Relaxed structures: Imma Zn2SnO4(010) [spinel (110)] on Pm-3m CsPbF3(110)

2 cells of Zn2SnO4(010) on 3 of CsPbF3(110), with [001] along [1-11]; the film is strained by −1.7% and −4.0% in the plane and +2.5% along its normal. The learned potential PET-MAD placed the film on the substrate, for up to three pairs of terminations. DFT then relaxed up to 6 Å on each side of the interface, with the rest of the substrate held and the rest of the film rigid, and the same atoms of each slab alone.

The strained slab of Imma Zn2SnO4(010) [spinel (110)] alone (128 O, 32 Sn and 64 Zn atoms), relaxed in r2SCAN+rVV10:
224
Lattice="4.8015 6.7903 0 -9.603 6.7903 0 0 0 38.4" pbc="T T F"
O 1.007 2.303 7.192
O -1.26 3.905 7.192
O -3.795 5.698 7.192
O 3.755 5.904 7.191
O -6.061 7.3 7.192
O 1.219 7.697 7.192
O -1.047 9.299 7.191
O -3.582 11.092 7.192
Zn -0.02 0.708 7.383
Zn -2.421 2.406 7.383
Zn -4.822 4.103 7.383
Zn -7.223 5.801 7.383
Zn -1.985 5.567 7.622
Zn 1.946 6.035 7.622
Zn -6.787 8.962 7.622
Zn -2.856 9.429 7.622
Sn -0.011 3.267 8.672
Sn -4.813 6.662 8.672
Sn -0.029 8.335 8.672
Sn -4.831 11.73 8.672
O -1.184 1.609 8.765
O -3.658 3.203 8.765
O -5.985 5.004 8.765
O -8.46 6.598 8.765
O 1.141 4.898 8.883
O -1.182 6.705 8.883
O -3.661 8.293 8.883
O -5.984 10.1 8.883
O 1.095 2.496 10.341
O -1.108 4.053 10.34
O 3.666 5.712 10.34
O -3.707 5.891 10.341
O -5.909 7.448 10.34
O 1.066 7.55 10.341
O -1.135 9.107 10.34
O -3.735 10.945 10.34
Zn -3.078 4.024 10.426
Zn 2.38 4.104 10.395
Zn -0.021 5.801 10.395
Zn -7.879 7.419 10.426
Zn -2.422 7.5 10.395
Zn 3.037 7.579 10.426
Zn -4.823 9.197 10.395
Zn -1.765 10.974 10.426
O 1.141 4.897 11.847
O -1.183 6.705 11.847
O -3.661 8.293 11.847
O -5.984 10.101 11.847
Sn -0.021 3.254 11.937
Sn -4.823 6.649 11.937
Sn -0.021 8.349 11.937
Sn -4.822 11.744 11.937
O -1.181 1.617 12.081
O -3.664 3.197 12.081
O -5.982 5.012 12.081
O -8.466 6.592 12.081
Zn -0.023 0.709 13.544
Zn -2.423 2.409 13.544
O 1.091 2.479 13.544
O -1.125 4.045 13.543
Zn -4.824 4.105 13.544
Zn 1.692 5.685 13.544
O 3.668 5.729 13.544
Zn -7.225 5.804 13.544
O -3.711 5.874 13.544
Zn -1.735 5.919 13.544
O -5.926 7.44 13.543
O 1.083 7.557 13.543
Zn -3.109 9.08 13.544
O -1.133 9.124 13.544
Zn -6.537 9.314 13.544
O -3.718 10.953 13.543
O -1.183 1.615 15.026
O -3.663 3.199 15.027
O -5.984 5.01 15.026
O -8.464 6.594 15.027
Sn -0.021 3.255 15.142
Sn -4.823 6.65 15.142
Sn -0.021 8.347 15.142
Sn -4.822 11.742 15.142
O 1.138 4.897 15.257
O -1.183 6.707 15.258
O -3.664 8.292 15.257
O -5.985 10.103 15.258
O 1.083 2.465 16.74
Zn -3.109 3.987 16.74
O -1.133 4.031 16.74
Zn 2.378 4.106 16.74
O 3.677 5.743 16.74
Zn -0.023 5.802 16.741
O -3.718 5.86 16.74
Zn -7.911 7.383 16.74
O -5.934 7.427 16.74
Zn -2.423 7.501 16.74
O 1.091 7.571 16.74
Zn 3.066 7.616 16.74
O -1.125 9.138 16.74
Zn -4.824 9.197 16.741
O -3.711 10.967 16.74
Zn -1.735 11.011 16.74
O 1.139 4.896 18.223
O -1.183 6.707 18.222
O -3.663 8.291 18.223
O -5.984 10.102 18.222
Sn -0.021 3.254 18.338
Sn -4.822 6.65 18.338
Sn -0.021 8.347 18.338
Sn -4.823 11.742 18.338
O -1.183 1.615 18.454
O -3.663 3.199 18.453
O -5.985 5.01 18.454
O -8.465 6.595 18.453
Zn -0.023 0.709 19.937
Zn -2.423 2.409 19.936
O 1.091 2.479 19.936
O -1.125 4.045 19.936
Zn -4.824 4.105 19.937
Zn 1.692 5.685 19.936
O 3.668 5.729 19.936
Zn -7.225 5.804 19.936
O -3.711 5.874 19.936
Zn -1.735 5.919 19.936
O -5.926 7.44 19.936
O 1.083 7.557 19.936
Zn -3.109 9.08 19.936
O -1.133 9.124 19.936
Zn -6.537 9.314 19.936
O -3.718 10.953 19.936
O -1.183 1.615 21.419
O -3.663 3.199 21.419
O -5.984 5.01 21.419
O -8.464 6.594 21.419
Sn -0.021 3.255 21.534
Sn -4.823 6.65 21.534
Sn -0.021 8.347 21.534
Sn -4.822 11.742 21.534
O 1.138 4.897 21.649
O -3.664 8.292 21.649
O -1.183 6.707 21.65
O -5.985 10.103 21.65
O 1.083 2.465 23.132
Zn -3.109 3.987 23.132
O -1.133 4.031 23.132
Zn 2.378 4.106 23.132
O 3.677 5.743 23.132
Zn -0.023 5.802 23.133
O -3.718 5.86 23.132
Zn -7.911 7.383 23.132
O -5.934 7.427 23.132
Zn -2.423 7.501 23.132
O 1.091 7.571 23.133
Zn 3.066 7.616 23.132
O -1.125 9.138 23.132
Zn -4.824 9.197 23.133
O -3.711 10.967 23.133
Zn -1.735 11.011 23.132
O 1.139 4.896 24.615
O -1.183 6.707 24.615
O -3.663 8.291 24.615
O -5.984 10.102 24.615
Sn -0.021 3.254 24.73
Sn -4.822 6.65 24.73
Sn -0.021 8.347 24.731
Sn -4.823 11.742 24.731
O -1.183 1.615 24.846
O -3.663 3.199 24.845
O -5.985 5.01 24.846
O -8.465 6.595 24.845
Zn -0.021 0.709 26.324
Zn -2.422 2.408 26.323
O 1.11 2.495 26.314
Zn -4.823 4.104 26.324
O -1.114 4.068 26.313
O 3.65 5.713 26.314
Zn -7.223 5.803 26.323
O -3.691 5.89 26.314
O -5.916 7.463 26.313
O 1.073 7.535 26.313
O -1.152 9.108 26.314
O -3.728 10.93 26.313
Zn 1.679 5.66 26.354
Zn -1.722 5.943 26.355
Zn -3.123 9.055 26.354
Zn -6.523 9.338 26.355
O -1.146 1.663 27.762
O -3.699 3.147 27.762
O -5.947 5.058 27.762
O -8.5 6.542 27.762
Sn 0.025 3.319 27.892
Sn -4.777 6.714 27.892
Sn -0.066 8.281 27.891
Sn -4.868 11.677 27.891
O 1.17 4.942 28.123
O -1.215 6.661 28.124
O -3.632 8.337 28.123
O -6.017 10.056 28.124
Zn -3.113 3.975 29.413
Zn -7.915 7.37 29.413
Zn 3.071 7.626 29.414
Zn -1.73 11.021 29.414
O 1.098 2.436 29.466
O -1.166 4.036 29.467
O -3.704 5.831 29.466
O 3.662 5.77 29.465
O -5.967 7.431 29.467
O 1.125 7.565 29.465
O -1.139 9.165 29.465
O -3.677 10.96 29.465
Zn 2.38 4.103 29.737
Zn -0.019 5.801 29.736
Zn -2.421 7.498 29.737
Zn -4.821 9.196 29.736
Sn -0.194 3.008 30.983
Sn -4.995 6.403 30.983
Sn 0.155 8.593 30.981
Sn -4.647 11.988 30.981
O -0.963 7.011 31.149
O -5.764 10.406 31.149
O -1.285 1.469 31.21
O -3.561 3.345 31.209
O 0.922 4.59 31.152
O -6.086 4.864 31.21
O -8.363 6.74 31.209
O -3.879 7.985 31.152
